Relaxed structures from a DFT study of interstitial Fe at the 90° Shockley partial in Si (Fd-3m)

They can include metastable forms and reference structures, such as a clean host or a free molecule. Learned potentials proposed many of the starting structures, and made any amorphous part.

The defect in the dipole's cell (FeSi576, charge +1, net moment 3 μB), relaxed in r2SCAN:
577
Lattice="18.8602 -18.9094 0.0129 21.0645 18.9094 -0.0214 0 0 15.3992" pbc="T T T"
Si 19.641 -16.147 0.019
Si 21.83 -15.347 0.019
Si 15.071 -12.994 0.015
Si 21.738 -12.99 0.014
Si 17.293 -12.201 0.017
Si 23.923 -12.161 0.012
Si 10.55 -9.863 0.017
Si 17.262 -9.836 0.013
Si 23.897 -9.82 0.008
Si 19.488 -9.051 0.011
Si 19.519 -6.691 0.011
Si 8.26 -5.883 0.01
Si 15.071 -5.896 0.005
Si 21.747 -5.901 0.008
Si 28.333 -5.936 0.018
Si 28.386 -3.596 0.026
Si 15.168 -3.53 0.004
Si 21.851 -3.543 0.009
Si 3.681 -2.756 0.02
Si 17.442 -2.756 0.004
Si 24.085 -2.751 0.001
Si 17.738 -0.407 0.013
Si 1.084 0.399 0.03
Si 19.976 0.398 -0.006
Si 20.26 2.747 0.006
Si 34.014 2.711 0.015
Si 7.339 2.79 0.001
Si 13.744 2.894 0.016
Si 29.329 3.436 0.049
Si 22.509 3.544 0.006
Si 36.227 3.55 0.006
Si 15.954 3.602 0.006
Si 29.362 5.833 0.023
Si 16.018 5.938 0.008
Si 22.618 5.902 0.004
Si 31.609 6.645 0
Si 18.228 6.707 0.002
Si 24.862 6.679 0.007
Si 24.894 9.046 0.003
Si 11.628 9.055 -0.01
Si 18.253 9.053 0.002
Si 13.844 9.778 0.038
Si 20.46 9.846 -0.002
Si 27.129 9.829 0.015
Si 13.851 12.105 0.02
Si 20.427 12.201 -0.005
Si 27.104 12.205 0.001
Si 22.634 12.995 -0.005
Si 22.537 15.354 -0.006
Si 18.152 16.165 0.01
Si 3.349 -0.397 0.081
Si 7.63 0.428 0.071
Fe 32.66 -4.418 0.152
Si 30.595 -2.845 0.184
Si 13.349 0.612 0.262
Si 31.142 -0.603 0.672
Si 11.135 0.615 1.254
Si 33.345 -0.61 1.66
Si 11.72 -3.424 1.806
Si 10.578 2.866 1.76
Si 16.326 -16.14 1.945
Si 18.528 -15.341 1.945
Si 18.424 -12.985 1.939
Si 25.025 -12.958 1.922
Si 13.898 -12.253 1.939
Si 20.631 -12.196 1.937
Si 13.893 -9.86 1.93
Si 20.598 -9.84 1.933
Si 27.185 -9.817 1.907
Si 16.133 -9.061 1.939
Si 29.405 -9.094 1.928
Si 9.432 -9.04 1.943
Si 22.806 -9.041 1.934
Si 29.405 -6.771 1.919
Si 16.167 -6.685 1.941
Si 22.834 -6.691 1.932
Si 9.436 -6.636 1.93
Si 18.414 -5.907 1.937
Si 25.05 -5.908 1.925
Si 11.688 -5.823 1.869
Si 25.141 -3.556 1.925
Si 4.834 -3.534 1.949
Si 18.518 -3.543 1.94
Si 33.722 -2.903 1.926
Si 20.769 -2.751 1.93
Si 14.057 -2.701 1.908
Si 21.044 -0.4 1.913
Si 27.611 -0.424 1.885
Si 23.315 0.392 1.864
Si 37.714 0.41 1.921
Si 23.62 2.741 1.919
Si 4.076 2.762 1.934
Si 16.967 2.755 1.936
Si 32.732 3.389 1.931
Si 19.193 3.545 1.933
Si 25.913 3.493 1.916
Si 6.228 3.609 1.905
Si 12.712 3.727 1.921
Si 32.721 5.805 1.921
Si 19.299 5.899 1.928
Si 25.988 5.869 1.922
Si 12.734 6.034 1.931
Si 14.951 6.729 1.935
Si 21.523 6.696 1.928
Si 8.343 6.769 1.862
Si 28.268 9.03 1.938
Si 21.558 9.056 1.927
Si 17.16 9.838 1.929
Si 23.782 9.846 1.926
Si 17.127 12.18 1.937
Si 23.758 12.211 1.923
Si 19.316 12.984 1.922
Si 25.981 13.009 1.926
Si 19.224 15.333 1.935
Si 21.406 16.146 1.92
Si 21.084 18.505 1.928
Si 31.591 -5.979 2.021
Si 27.359 -2.78 1.951
Si 7.057 -2.706 1.956
Si 14.529 -0.373 2.009
Si 4.48 0.415 2.001
Si 16.747 0.401 1.961
Si 30.384 2.651 2.033
Si 28.25 6.631 1.961
Si 14.963 9.056 1.961
Si 6.792 -0.339 2.107
Si 31.502 -3.647 2.187
Si 29.806 0.346 2.327
Si 11.233 -0.342 3.462
Si 34.255 0.334 3.682
Si 9.468 3.683 3.694
Si 26.088 -9.069 3.839
Si 12.777 -9.03 3.847
Si 26.096 -6.742 3.846
Si 12.793 -6.63 3.825
Si 28.314 -6.041 3.85
Si 24.076 -2.758 3.847
Si 10.659 -2.649 3.753
Si 24.291 -0.404 3.823
Si 36.566 -0.414 3.787
Si 1.105 0.407 3.848
Si 26.507 0.374 3.775
Si 33.986 2.704 3.826
Si 13.685 2.781 3.827
Si 22.523 3.54 3.845
Si 36.21 3.534 3.838
Si 22.63 5.904 3.847
Si 9.449 6.007 3.764
Si 24.876 6.684 3.844
Si 24.912 9.06 3.846
Si 20.418 12.192 3.849
Si 27.148 12.253 3.847
Si 22.624 12.985 3.846
Si 22.523 15.341 3.845
Si 18.099 16.148 3.84
Si 19.648 -16.144 3.87
Si 21.834 -15.341 3.87
Si 15.064 -13.009 3.859
Si 21.735 -12.99 3.862
Si 17.289 -12.213 3.861
Si 23.927 -12.193 3.857
Si 10.548 -9.869 3.863
Si 23.889 -9.851 3.855
Si 17.262 -9.848 3.859
Si 19.488 -9.06 3.858
Si 19.521 -6.7 3.856
Si 15.055 -5.869 3.864
Si 21.746 -5.904 3.855
Si 8.323 -5.803 3.864
Si 28.311 -3.735 3.863
Si 34.809 -3.626 3.87
Si 15.127 -3.492 3.869
Si 21.849 -3.55 3.85
Si 8.31 -3.388 3.854
Si 3.658 -2.765 3.866
Si 17.421 -2.743 3.866
Si 3.336 -0.405 3.871
Si 17.723 -0.394 3.921
Si 13.43 0.424 3.901
Si 19.994 0.396 3.872
Si 20.273 2.747 3.854
Si 26.984 2.701 3.877
Si 7.294 2.893 3.856
Si 15.902 3.55 3.857
Si 29.356 5.824 3.917
Si 15.995 5.902 3.861
Si 31.608 6.636 3.855
Si 18.21 6.684 3.852
Si 11.642 6.771 3.851
Si 18.243 9.033 3.852
Si 11.636 9.091 3.859
Si 13.852 9.817 3.878
Si 20.449 9.836 3.852
Si 27.151 9.861 3.855
Si 13.85 12.142 3.898
Si 16.027 12.947 3.863
Si 29.322 3.424 3.982
Si 30.419 -2.838 4.112
Si 7.703 0.603 4.123
Si 29.891 -0.579 4.552
Si 9.907 0.607 5.123
Si 27.679 -0.606 5.529
Si 10.445 2.851 5.627
Si 11.71 -3.434 5.739
Si 33.411 -0.428 5.716
Si 37.698 0.398 5.707
Si 8.356 6.747 5.713
Si 21.103 18.511 5.743
Si 16.3 -16.153 5.787
Si 18.508 -15.355 5.792
Si 18.413 -12.996 5.79
Si 25.022 -12.945 5.796
Si 13.942 -12.204 5.784
Si 20.622 -12.207 5.788
Si 20.587 -9.852 5.786
Si 13.916 -9.828 5.771
Si 27.192 -9.83 5.759
Si 22.795 -9.06 5.779
Si 29.398 -9.067 5.794
Si 9.43 -9.047 5.79
Si 16.151 -9.047 5.781
Si 16.181 -6.68 5.778
Si 22.818 -6.714 5.78
Si 29.397 -6.745 5.799
Si 9.435 -6.645 5.786
Si 31.601 -6.006 5.834
Si 18.426 -5.905 5.78
Si 25.029 -5.943 5.773
Si 11.681 -5.831 5.763
Si 4.82 -3.551 5.782
Si 25.083 -3.608 5.779
Si 18.532 -3.546 5.778
Si 27.29 -2.891 5.772
Si 20.782 -2.751 5.778
Si 33.705 -2.789 5.777
Si 7.028 -2.708 5.771
Si 14.018 -2.696 5.818
Si 21.063 -0.401 5.79
Si 4.318 0.409 5.822
Si 16.588 0.406 5.845
Si 23.301 0.405 5.772
Si 16.955 2.747 5.784
Si 4.079 2.773 5.783
Si 23.599 2.754 5.78
Si 19.19 3.537 5.776
Si 25.872 3.529 5.781
Si 32.861 3.511 5.786
Si 6.236 3.63 5.8
Si 12.658 3.582 5.753
Si 12.703 5.928 5.761
Si 19.298 5.895 5.776
Si 25.973 5.895 5.78
Si 32.786 5.884 5.774
Si 14.914 6.696 5.782
Si 21.524 6.687 5.773
Si 28.228 6.666 5.811
Si 14.937 9.036 5.799
Si 21.558 9.047 5.774
Si 28.259 9.051 5.787
Si 17.146 9.811 5.775
Si 23.783 9.834 5.772
Si 17.128 12.152 5.773
Si 23.753 12.199 5.768
Si 19.309 12.987 5.77
Si 25.974 12.994 5.77
Si 19.21 15.344 5.767
Si 21.399 16.148 5.765
Si 31.589 -3.686 5.926
Si 6.527 -0.374 5.883
Si 14.266 -0.335 5.946
Si 30.636 2.69 5.893
Si 31.233 0.385 6.189
Si 9.814 -0.373 7.309
Si 26.767 0.338 7.544
Si 10.408 -2.681 7.596
Si 24.447 -0.409 7.641
Si 34.519 0.374 7.602
Si 9.464 3.675 7.587
Si 9.441 5.997 7.64
Si 19.641 -16.148 7.718
Si 21.829 -15.347 7.719
Si 15.072 -12.994 7.715
Si 21.738 -12.99 7.713
Si 17.294 -12.2 7.716
Si 23.923 -12.161 7.711
Si 10.55 -9.864 7.717
Si 17.262 -9.835 7.712
Si 23.898 -9.82 7.707
Si 12.786 -9.051 7.698
Si 19.488 -9.051 7.711
Si 26.105 -9.039 7.684
Si 12.815 -6.666 7.675
Si 19.52 -6.691 7.71
Si 26.127 -6.699 7.698
Si 8.26 -5.883 7.71
Si 15.071 -5.896 7.705
Si 21.748 -5.901 7.706
Si 28.339 -5.932 7.719
Si 28.382 -3.587 7.729
Si 34.812 -3.635 7.675
Si 8.185 -3.51 7.699
Si 15.169 -3.53 7.704
Si 21.85 -3.543 7.708
Si 3.678 -2.756 7.719
Si 17.443 -2.756 7.704
Si 24.083 -2.751 7.701
Si 17.738 -0.406 7.713
Si 36.726 -0.41 7.664
Si 1.082 0.398 7.73
Si 19.977 0.398 7.694
Si 20.26 2.747 7.705
Si 27.023 2.698 7.668
Si 34.017 2.709 7.714
Si 7.339 2.79 7.701
Si 13.744 2.894 7.715
Si 29.33 3.437 7.749
Si 22.509 3.544 7.705
Si 15.953 3.604 7.705
Si 36.226 3.551 7.705
Si 29.362 5.834 7.723
Si 16.016 5.939 7.706
Si 22.618 5.902 7.704
Si 31.61 6.644 7.699
Si 11.645 6.738 7.681
Si 18.227 6.707 7.701
Si 24.862 6.679 7.707
Si 24.894 9.045 7.703
Si 11.643 9.059 7.688
Si 18.252 9.052 7.702
Si 13.848 9.822 7.724
Si 20.458 9.848 7.697
Si 27.129 9.829 7.714
Si 13.83 12.155 7.748
Si 20.427 12.204 7.694
Si 27.104 12.205 7.701
Si 16.022 12.94 7.682
Si 22.634 12.996 7.693
Si 22.534 15.354 7.691
Si 18.105 16.136 7.692
Si 3.348 -0.397 7.781
Si 7.63 0.428 7.771
Si 30.592 -2.848 7.872
Si 13.349 0.612 7.962
Si 31.137 -0.605 8.369
Si 11.135 0.616 8.953
Si 33.342 -0.603 9.362
Si 11.72 -3.424 9.505
Si 10.578 2.867 9.459
Si 16.325 -16.144 9.642
Si 18.526 -15.343 9.644
Si 18.423 -12.987 9.638
Si 25.023 -12.96 9.622
Si 13.898 -12.253 9.638
Si 20.631 -12.197 9.636
Si 13.893 -9.861 9.63
Si 20.597 -9.841 9.632
Si 27.185 -9.821 9.605
Si 16.133 -9.061 9.639
Si 29.403 -9.099 9.622
Si 9.432 -9.04 9.643
Si 22.805 -9.042 9.633
Si 29.4 -6.78 9.628
Si 16.167 -6.685 9.64
Si 22.834 -6.692 9.631
Si 9.436 -6.636 9.63
Si 18.415 -5.907 9.636
Si 25.049 -5.909 9.623
Si 11.688 -5.823 9.569
Si 25.136 -3.557 9.627
Si 4.831 -3.534 9.648
Si 18.518 -3.543 9.64
Si 33.748 -2.894 9.616
Si 20.769 -2.751 9.631
Si 14.058 -2.701 9.608
Si 21.044 -0.4 9.613
Si 27.608 -0.425 9.586
Si 23.314 0.392 9.564
Si 37.71 0.405 9.615
Si 23.62 2.741 9.619
Si 4.075 2.761 9.633
Si 16.967 2.756 9.636
Si 32.733 3.387 9.631
Si 19.193 3.545 9.632
Si 25.912 3.493 9.616
Si 6.226 3.607 9.604
Si 12.712 3.728 9.62
Si 32.722 5.803 9.621
Si 19.299 5.899 9.627
Si 25.988 5.869 9.621
Si 12.735 6.035 9.629
Si 14.95 6.734 9.632
Si 21.522 6.697 9.627
Si 8.341 6.766 9.56
Si 28.268 9.031 9.638
Si 14.957 9.061 9.641
Si 21.557 9.057 9.626
Si 17.156 9.842 9.625
Si 23.782 9.846 9.625
Si 17.127 12.184 9.613
Si 23.758 12.211 9.622
Si 19.315 12.988 9.619
Si 25.981 13.009 9.626
Si 19.213 15.338 9.615
Si 21.397 16.145 9.616
Si 21.081 18.503 9.626
Si 31.591 -6.014 9.71
Si 27.351 -2.782 9.652
Si 7.056 -2.706 9.656
Si 14.53 -0.373 9.709
Si 4.479 0.414 9.7
Si 16.747 0.402 9.66
Si 30.384 2.652 9.733
Si 28.25 6.631 9.661
Si 31.58 -3.691 9.795
Si 6.792 -0.339 9.806
Si 29.804 0.347 10.023
Si 11.233 -0.342 11.161
Si 34.253 0.335 11.379
Si 9.468 3.682 11.394
Si 26.088 -9.071 11.537
Si 12.777 -9.03 11.547
Si 26.091 -6.744 11.548
Si 12.793 -6.631 11.524
Si 28.307 -6.043 11.547
Si 24.075 -2.758 11.549
Si 10.659 -2.648 11.453
Si 24.291 -0.404 11.524
Si 36.566 -0.415 11.485
Si 1.104 0.406 11.545
Si 26.507 0.374 11.475
Si 33.985 2.704 11.53
Si 13.685 2.782 11.526
Si 22.523 3.541 11.544
Si 36.21 3.533 11.536
Si 22.629 5.904 11.547
Si 9.449 6.006 11.462
Si 24.876 6.684 11.544
Si 11.642 6.77 11.549
Si 18.241 9.034 11.546
Si 24.911 9.06 11.545
Si 20.419 12.193 11.544
Si 27.147 12.253 11.546
Si 16.03 12.949 11.543
Si 22.624 12.985 11.545
Si 22.518 15.341 11.541
Si 18.108 16.148 11.538
Si 19.648 -16.145 11.569
Si 21.834 -15.341 11.57
Si 15.064 -13.009 11.558
Si 21.734 -12.991 11.562
Si 17.288 -12.213 11.561
Si 23.926 -12.194 11.556
Si 10.548 -9.87 11.563
Si 23.889 -9.852 11.554
Si 17.262 -9.848 11.559
Si 19.488 -9.06 11.557
Si 19.521 -6.7 11.556
Si 15.055 -5.869 11.563
Si 21.745 -5.905 11.554
Si 8.323 -5.803 11.564
Si 28.314 -3.736 11.56
Si 34.823 -3.623 11.556
Si 15.127 -3.492 11.569
Si 21.848 -3.55 11.552
Si 8.31 -3.388 11.553
Si 3.654 -2.766 11.565
Si 17.421 -2.742 11.566
Si 3.336 -0.405 11.57
Si 17.723 -0.393 11.621
Si 13.43 0.424 11.6
Si 19.994 0.396 11.572
Si 20.272 2.748 11.554
Si 26.983 2.701 11.577
Si 7.294 2.892 11.556
Si 15.901 3.553 11.557
Si 29.356 5.824 11.616
Si 15.994 5.905 11.557
Si 31.608 6.635 11.554
Si 18.21 6.684 11.55
Si 11.637 9.089 11.554
Si 13.856 9.808 11.573
Si 20.447 9.837 11.551
Si 27.151 9.861 11.555
Si 13.858 12.129 11.583
Si 30.436 -2.846 11.704
Si 29.32 3.425 11.68
Si 7.703 0.602 11.823
Si 29.896 -0.6 12.236
Si 9.907 0.607 12.823
Si 27.685 -0.609 13.225
Si 10.445 2.851 13.327
Si 11.71 -3.434 13.438
Si 33.407 -0.425 13.417
Si 37.701 0.401 13.4
Si 8.356 6.746 13.412
Si 17.133 12.15 13.446
Si 21.105 18.512 13.443
Si 16.301 -16.15 13.486
Si 18.51 -15.354 13.492
Si 18.413 -12.996 13.489
Si 25.022 -12.945 13.495
Si 13.941 -12.206 13.483
Si 20.623 -12.207 13.488
Si 20.587 -9.852 13.485
Si 13.915 -9.83 13.47
Si 27.191 -9.831 13.457
Si 22.795 -9.06 13.479
Si 29.398 -9.07 13.488
Si 9.43 -9.046 13.489
Si 16.151 -9.047 13.481
Si 16.181 -6.68 13.477
Si 22.815 -6.714 13.48
Si 29.386 -6.748 13.5
Si 9.434 -6.645 13.485
Si 31.597 -6.029 13.505
Si 18.426 -5.905 13.48
Si 25.025 -5.943 13.472
Si 11.681 -5.831 13.463
Si 31.571 -3.684 13.545
Si 4.818 -3.551 13.48
Si 25.087 -3.607 13.48
Si 18.532 -3.547 13.479
Si 27.297 -2.892 13.468
Si 20.782 -2.751 13.478
Si 33.72 -2.784 13.454
Si 7.027 -2.708 13.47
Si 14.018 -2.695 13.517
Si 21.063 -0.401 13.49
Si 4.318 0.409 13.521
Si 16.588 0.406 13.544
Si 23.301 0.405 13.472
Si 16.955 2.748 13.483
Si 4.079 2.773 13.482
Si 23.599 2.754 13.48
Si 19.19 3.538 13.475
Si 25.872 3.53 13.481
Si 32.857 3.509 13.486
Si 6.236 3.63 13.5
Si 12.658 3.581 13.453
Si 12.702 5.927 13.459
Si 19.297 5.896 13.475
Si 25.972 5.895 13.479
Si 32.784 5.883 13.475
Si 14.915 6.691 13.485
Si 21.524 6.687 13.473
Si 28.228 6.666 13.51
Si 14.941 9.033 13.494
Si 21.558 9.047 13.472
Si 28.259 9.051 13.487
Si 17.149 9.81 13.473
Si 23.783 9.834 13.472
Si 23.753 12.199 13.467
Si 19.313 12.986 13.469
Si 25.973 12.994 13.47
Si 19.215 15.343 13.464
Si 21.404 16.149 13.468
Si 6.527 -0.374 13.583
Si 14.265 -0.334 13.646
Si 30.631 2.685 13.591
Si 31.225 0.376 13.882
Si 9.814 -0.373 15.008
Si 26.771 0.337 15.241
Si 34.88 -3.632 15.339
Si 10.408 -2.681 15.296
Si 24.449 -0.409 15.34
Si 34.516 0.373 15.3
Si 9.464 3.674 15.286
Si 9.439 5.996 15.34
Si 12.786 -9.051 15.397
Si 26.105 -9.04 15.384
Si 12.815 -6.666 15.374
Si 26.12 -6.701 15.397
Si 8.185 -3.51 15.398
Si 36.731 -0.389 15.364
Si 27.022 2.697 15.367
Si 11.645 6.732 15.381
Si 16.063 12.917 15.379
